Relaxed surfaces of GeO2 (Pa-3)

Miller indices refer to the conventional cell with roughly a = 4.7 Å. A slab's termination, or an adsorbate's site, needn't be the most stable one. Unless it was free, the lattice is the bulk crystal's, which may come from another functional.

A (111) slab (16 Ge and 32 O atoms), relaxed in r2SCAN:
48
Lattice="6.638 0 0 3.319 5.7487 0 0 0 23.8928" pbc="T T F"
O 4.304 0.57 6.866
O 1.661 1.736 6.866
O 3.992 3.442 6.866
Ge 3.319 1.916 7.565
O 6.638 3.832 7.556
O 0 0 7.696
Ge 6.88 1.919 7.975
Ge 4.86 4.579 7.975
Ge 8.174 4.999 7.975
O 2.677 0.206 8.777
O 5.121 2.216 8.777
O 2.159 3.327 8.777
O 7.342 1.515 9.713
O 4.279 4.381 9.713
O 8.293 5.601 9.713
O 6.638 3.832 10.427
Ge 3.26 0.009 10.562
O 3.319 1.916 10.63
Ge 5 2.819 10.562
Ge 1.697 2.921 10.562
Ge 0 0 10.671
O 1.651 0.234 11.565
O 5.61 1.313 11.565
O 2.696 4.202 11.565
O 7.666 2.52 12.327
O 4.987 3.598 12.327
O 7.261 5.379 12.327
Ge 6.638 3.832 13.222
Ge 4.941 0.912 13.33
Ge 1.638 1.014 13.33
O 3.319 1.916 13.263
Ge 3.378 3.823 13.33
O 0 0 13.465
O 5.934 2.317 14.179
O 8.302 3.981 14.179
O 5.678 5.2 14.179
O 4.479 0.506 15.116
O 1.517 1.617 15.116
O 3.961 3.626 15.116
Ge 6.396 1.913 15.918
Ge 8.421 4.582 15.918
Ge 5.097 5.002 15.918
O 6.638 3.832 16.197
O 0 0 16.337
Ge 3.319 1.916 16.328
O 2.646 0.39 17.026
O 4.977 2.096 17.026
O 2.334 3.263 17.026

A (221) slab (28 Ge and 56 O atoms), relaxed in r2SCAN with the first 33 atoms held:
84
Lattice="6.638 0 0 3.319 9.957 0 0 0 25.4387" pbc="T T F"
Ge 4.979 9.404 10.617
Ge 8.298 9.404 10.617
O 1.66 2.697 10.666
O 7.675 5.117 10.861
O 3.319 8.505 10.959
O 6.016 0.968 11.155
Ge 3.319 6.638 11.399
Ge 6.638 6.638 11.399
O 3.941 2.351 11.644
O 3.319 4.771 11.84
O 5.601 8.159 11.937
O 1.66 0.622 12.133
Ge 1.66 3.872 12.182
Ge 4.979 3.872 12.182
O 8.298 7.122 12.23
O 7.675 9.542 12.426
O 6.638 2.973 12.524
O 6.016 5.393 12.719
Ge 3.319 1.106 12.964
Ge 6.638 1.106 12.964
O 3.941 6.776 13.208
O 3.319 9.197 13.404
O 2.282 2.627 13.502
O 8.298 5.047 13.697
Ge 4.979 8.298 13.746
Ge 8.298 8.298 13.746
O 4.979 1.591 13.795
O 4.356 4.011 13.991
O 6.638 7.399 14.088
O 6.016 9.819 14.284
Ge 3.319 5.532 14.528
Ge 6.638 5.532 14.528
O 0.622 1.245 14.773
O 4.829 8.799 6.436
O 6.384 0.864 6.909
O 7.372 8.845 7.017
O 2.829 7.217 7.219
Ge 1.363 0.235 7.569
Ge 4.759 0.454 7.594
Ge 4.482 7.479 7.556
O 2.952 1.186 7.666
O 4.97 5.776 7.75
O 7.409 6.029 8.143
Ge 8.068 7.678 8.169
O 7.149 3.442 8.514
O 4.928 1.855 8.935
O 3.175 3.803 8.933
O 5.047 8.571 8.898
O 8.814 9.314 8.897
Ge 8.16 4.782 9.097
O 0.986 0.818 9.304
Ge 4.495 5.082 9.28
O 2.94 6.099 9.647
Ge 3.291 2.126 9.817
Ge 6.577 2.273 9.754
O 7.402 7.794 10.073
O 3.304 0.309 10.226
O 5.431 3.849 10.361
O 5.059 6.302 10.545
O 6.583 3.733 15.027
O 2.466 7.137 15.016
Ge 1.578 2.784 15.374
O 5.035 5.892 15.413
O 8.076 9.231 15.391
Ge 4.933 2.702 15.476
O 4.639 8.39 15.623
O 3.217 1.883 15.762
O 2.668 4.437 15.831
Ge 6.347 9.936 16.054
O 7.397 5.998 16.276
Ge 0.094 0.197 16.406
O 5.51 1.426 16.632
Ge 8.394 7.727 16.6
Ge 5.248 7.005 16.872
O 1.693 0.45 17.14
O 7.642 3.067 17.131
O 4.752 3.713 17.13
O 6.648 8.267 17.148
O 3.562 6.522 17.396
Ge 3.383 4.726 17.489
O 9.379 8.878 17.505
Ge 7.154 4.704 17.62
O 5.882 5.803 18.213
O 2.022 4.88 18.604

A (201) slab (20 Ge and 40 O atoms), relaxed in r2SCAN:
60
Lattice="4.6938 0 0 0 10.4956 0 0 0 24.0022" pbc="T T F"
O 1.051 0.931 6.739
O 4.097 3.398 6.846
O 0.987 6.343 7.009
Ge 0.175 4.847 7.568
O 3.672 9.577 7.557
Ge 2.153 10.466 7.752
Ge 0.146 2.074 7.851
O 1.496 3.386 7.999
O 3.137 5.41 8.191
O 1.352 8.76 8.163
Ge 2.055 6.971 8.432
O 3.208 1.327 8.568
O 0.976 0.534 9.203
O 0.85 5.327 9.239
O 3.864 7.514 9.212
Ge 4.511 9.249 9.157
Ge 2.407 4.121 9.429
O 4.014 3.332 9.687
O 1.54 7.315 10.214
O 3.03 9.74 10.246
Ge 2.4 1.068 10.399
O 1.609 2.765 10.48
Ge 4.632 6.311 10.556
O 3.043 5.363 10.796
O 0.683 9.38 11.144
O 4.006 1.345 11.288
Ge 4.677 3.16 11.418
Ge 2.291 8.452 11.529
O 0.718 4.924 11.625
O 3.951 7.458 11.845
O 1.604 0.939 12.157
O 3.065 3.472 12.377
Ge 4.638 10.44 12.473
Ge 2.331 5.236 12.584
O 1.659 7.051 12.714
O 3.03 9.512 12.858
O 0.696 3.033 13.206
Ge 2.286 2.086 13.446
O 3.956 5.632 13.522
Ge 0.053 7.328 13.603
O 3.887 1.082 13.788
O 0.683 9.152 13.756
O 1.668 5.065 14.315
Ge 0.06 4.275 14.573
O 1.517 0.883 14.79
O 3.197 3.069 14.763
O 3.323 7.863 14.799
Ge 2.164 9.643 14.846
O 0.861 7.07 15.434
Ge 4.401 1.425 15.571
O 0.79 2.987 15.811
O 3.699 10.132 15.839
O 3.843 5.011 16.003
Ge 2.493 6.322 16.151
Ge 4.5 8.426 16.25
Ge 2.522 3.55 16.434
O 1.325 9.315 16.446
O 3.334 2.053 16.994
O 1.75 4.998 17.156
O 3.398 7.465 17.263

A (110) slab (32 Ge and 64 O atoms), relaxed in r2SCAN:
96
Lattice="8.1299 0 0 2.71 7.6649 0 0 0 26.7608" pbc="T T F"
O 4.451 3.617 6.669
O 9.019 6.9 6.689
O 1.647 2.379 7.054
O 4.455 1.125 7.508
Ge 3.35 2.473 7.501
O 7.6 3.783 7.647
O 6.434 5.856 7.566
Ge 10.586 7.075 7.59
O 2.088 5.123 7.665
O 4.195 7.499 7.658
Ge 5.663 4.214 7.818
Ge 8.315 5.606 7.801
O 7.209 1.174 8.068
Ge 8.539 2.354 8.353
O 4.397 5.199 8.736
Ge 5.412 1.019 9.052
Ge 5.249 6.789 9.11
O 2.86 3.039 9.207
O 5.486 2.958 9.174
O 8.139 6.847 9.19
Ge 2.639 4.874 9.42
O 2.499 6.751 9.389
O 3.444 0.663 9.7
O 8.926 4.637 9.69
O 0.895 1.597 9.956
O 6.313 5.431 10.178
O 6.319 0.844 10.754
Ge 2.632 1.963 10.826
Ge 8.03 0.083 10.918
Ge 5.47 3.87 10.926
Ge 8.041 5.784 10.882
O 4.398 7.045 10.868
O 7.154 3.237 10.981
O 3.604 4.63 10.977
O 4.423 2.314 11.418
O 9.812 6.171 11.554
O 1.673 3.313 11.812
O 7.122 7.166 11.844
O 2.532 1.049 12.503
Ge 5.342 1.044 12.484
O 8.166 1.077 12.48
Ge 8.036 2.983 12.505
O 5.451 4.88 12.539
Ge 5.334 6.799 12.51
Ge 2.627 4.864 12.561
O 7.987 4.906 12.6
O 6.262 2.571 13.208
O 3.546 6.454 13.163
O 3.551 3.541 13.534
O 9.02 7.448 13.514
O 4.372 1.254 14.142
O 6.243 6.555 14.144
Ge 8.057 0.098 14.209
Ge 2.628 2.004 14.186
O 8.984 2.731 14.175
Ge 5.356 3.909 14.165
O 9.824 5.117 14.247
Ge 8.036 5.864 14.216
O 1.684 0.463 14.849
O 7.143 4.293 14.922
O 4.427 5.24 15.155
O 7.178 1.381 15.294
O 5.246 2.908 15.74
O 8.116 6.778 15.731
Ge 5.343 0.912 15.755
O 2.701 2.978 15.84
Ge 2.649 4.899 15.818
Ge 5.383 6.786 15.833
Ge 8.1 2.949 15.882
O 2.511 6.771 15.954
O 3.596 0.634 16.519
O 9.026 4.47 16.765
O 0.921 1.749 17.007
O 6.174 5.574 17.027
Ge 5.355 3.9 17.301
O 3.635 4.665 17.333
O 6.209 0.59 17.529
O 7.013 3.094 17.51
O 4.363 7.053 17.515
Ge 8.059 0.022 17.65
Ge 2.678 2.087 17.594
O 4.458 2.357 17.978
Ge 8.491 5.159 18.384
O 10.037 6.03 18.656
Ge 4.971 0.83 18.884
Ge 5.491 6.458 18.894
O 3.169 0.647 19.132
O 2.357 3.319 19.051
O 5.308 4.499 19.053
Ge 3.347 4.814 19.131
O 7.447 6.522 19.062
O 8.283 0.947 19.2
Ge 7.375 2.435 19.217
O 8.038 4.002 19.676
O 5.931 1.771 20.043
O 4.043 6.235 20.017

A (110) slab (64 Ge and 128 O atoms), relaxed in r2SCAN with the first 72 atoms held:
192
Lattice="9.3876 0 0 0 13.2761 0 0 0 27.1761" pbc="T T F"
O 3.08 3.319 11.306
O 7.774 3.319 11.306
O 3.08 9.957 11.306
O 7.774 9.957 11.306
O 3.96 0.622 11.929
O 8.654 0.622 11.929
Ge 2.347 1.66 11.929
Ge 7.041 1.66 11.929
O 0.734 2.697 11.929
O 5.427 2.697 11.929
Ge 2.347 4.979 11.929
Ge 7.041 4.979 11.929
O 3.96 7.26 11.929
O 8.654 7.26 11.929
Ge 2.347 8.298 11.929
Ge 7.041 8.298 11.929
O 0.734 9.335 11.929
O 5.427 9.335 11.929
Ge 2.347 11.617 11.929
Ge 7.041 11.617 11.929
O 1.613 0 12.551
O 6.307 0 12.551
O 1.613 6.638 12.551
O 6.307 6.638 12.551
O 3.96 4.979 12.966
O 8.654 4.979 12.966
O 3.96 11.617 12.966
O 8.654 11.617 12.966
Ge 0 0 13.588
Ge 4.694 0 13.588
O 3.08 2.282 13.588
O 7.774 2.282 13.588
Ge 0 3.319 13.588
Ge 4.694 3.319 13.588
O 1.613 4.356 13.588
O 6.307 4.356 13.588
Ge 0 6.638 13.588
Ge 4.694 6.638 13.588
O 3.08 8.92 13.588
O 7.774 8.92 13.588
Ge 0 9.957 13.588
Ge 4.694 9.957 13.588
O 1.613 10.994 13.588
O 6.307 10.994 13.588
O 0.734 1.66 14.21
O 5.427 1.66 14.21
O 0.734 8.298 14.21
O 5.427 8.298 14.21
O 3.08 0 14.625
O 7.774 0 14.625
O 3.08 6.638 14.625
O 7.774 6.638 14.625
Ge 2.347 1.66 15.248
Ge 7.041 1.66 15.248
O 3.96 3.941 15.248
O 8.654 3.941 15.248
Ge 2.347 4.979 15.248
Ge 7.041 4.979 15.248
O 0.734 6.016 15.248
O 5.427 6.016 15.248
Ge 2.347 8.298 15.248
Ge 7.041 8.298 15.248
O 3.96 10.579 15.248
O 8.654 10.579 15.248
Ge 2.347 11.617 15.248
Ge 7.041 11.617 15.248
O 0.734 12.654 15.248
O 5.427 12.654 15.248
O 1.613 3.319 15.87
O 6.307 3.319 15.87
O 1.613 9.957 15.87
O 6.307 9.957 15.87
O 1.33 4.942 6.723
O 6.024 11.58 6.723
O 4.418 2.583 6.792
O 6.654 4.725 6.817
O 9.112 9.221 6.792
O 1.96 11.363 6.817
O 0.886 1.971 6.932
O 5.58 8.609 6.932
O 3.805 5.367 7.008
O 8.498 12.005 7.008
Ge 5.035 4.168 7.221
Ge 0.341 10.806 7.221
O 6.603 0.967 7.286
O 1.91 7.605 7.286
Ge 0.61 3.603 7.476
Ge 5.304 10.241 7.476
O 3.12 0.408 7.765
Ge 4.883 1.196 7.824
O 7.814 7.046 7.765
Ge 0.19 7.834 7.824
Ge 2.369 5.978 7.897
Ge 7.063 12.616 7.897
Ge 1.67 1.366 8.466
O 8.57 3.949 8.538
Ge 7.23 5.274 8.466
Ge 6.363 8.004 8.466
O 3.877 10.587 8.538
Ge 2.536 11.912 8.466
O 5.648 6.326 8.628
O 0.955 12.964 8.628
O 0.56 6.208 8.713
O 5.254 12.846 8.713
O 5.7 3.778 8.893
O 1.006 10.416 8.893
O 1.557 3.207 9.01
O 6.251 9.845 9.01
O 8.941 1.647 9.52
O 4.231 1.8 9.496
O 4.248 8.285 9.52
O 8.925 8.438 9.496
O 3.238 5.635 9.657
O 7.932 12.273 9.657
Ge 9.372 0.023 10.226
O 7.864 5.604 10.241
Ge 4.678 6.661 10.226
O 3.17 12.242 10.241
O 1.778 1.042 10.34
Ge 9.368 3.253 10.266
O 6.472 7.68 10.34
Ge 4.674 9.891 10.266
Ge 4.884 0.032 10.417
O 6.412 1.043 10.385
Ge 4.73 3.349 10.364
Ge 0.19 6.67 10.417
O 1.719 7.681 10.385
Ge 0.037 9.987 10.364
O 0.84 4.937 10.87
O 5.534 11.575 10.87
O 5.397 5.019 10.962
O 0.703 11.657 10.962
O 3.838 1.635 16.236
O 8.532 8.273 16.236
O 8.563 1.666 16.356
O 3.869 8.304 16.356
Ge 9.317 0.081 16.84
O 7.76 5.49 16.837
Ge 9.265 6.618 16.825
Ge 4.623 6.719 16.84
O 3.066 12.128 16.837
Ge 4.571 13.256 16.825
O 1.594 0.968 16.909
Ge 4.859 3.011 16.88
O 3.052 5.547 16.927
O 6.287 7.606 16.909
Ge 0.165 9.649 16.88
O 7.745 12.185 16.927
O 5.99 1.221 16.974
O 1.296 7.859 16.974
Ge 9.015 3.486 17.094
Ge 4.321 10.124 17.094
O 0.582 5.083 17.624
O 5.276 11.721 17.624
O 5.417 4.339 17.97
O 0.723 10.977 17.97
O 3.363 3.077 18.223
Ge 2.161 4.453 18.192
O 8.056 9.716 18.223
Ge 6.855 11.091 18.192
O 7.777 3.121 18.265
O 3.083 9.759 18.265
O 3.907 0.571 18.506
Ge 2.211 1.628 18.501
O 0.998 2.994 18.546
O 8.601 7.209 18.506
Ge 6.905 8.266 18.501
O 5.692 9.632 18.546
O 0.013 0.297 18.612
O 4.707 6.935 18.612
Ge 6.568 3.925 19.329
Ge 1.875 10.563 19.329
O 2.481 5.556 19.574
O 7.175 12.194 19.574
Ge 4.238 6.008 20.018
Ge 8.932 12.646 20.018
O 6.083 2.338 20.077
Ge 8.275 6.496 20.115
O 1.389 8.976 20.077
Ge 3.582 13.134 20.115
O 2.204 0.994 20.19
O 7.862 4.843 20.205
O 6.897 7.632 20.19
O 3.168 11.481 20.205
Ge 6.536 0.731 20.446
Ge 1.842 7.369 20.446
O 5.297 4.793 20.533
O 0.603 11.431 20.533
O 5.063 0.031 21.067
O 8.139 0.537 21.134
O 0.369 6.669 21.067
O 3.446 7.175 21.134
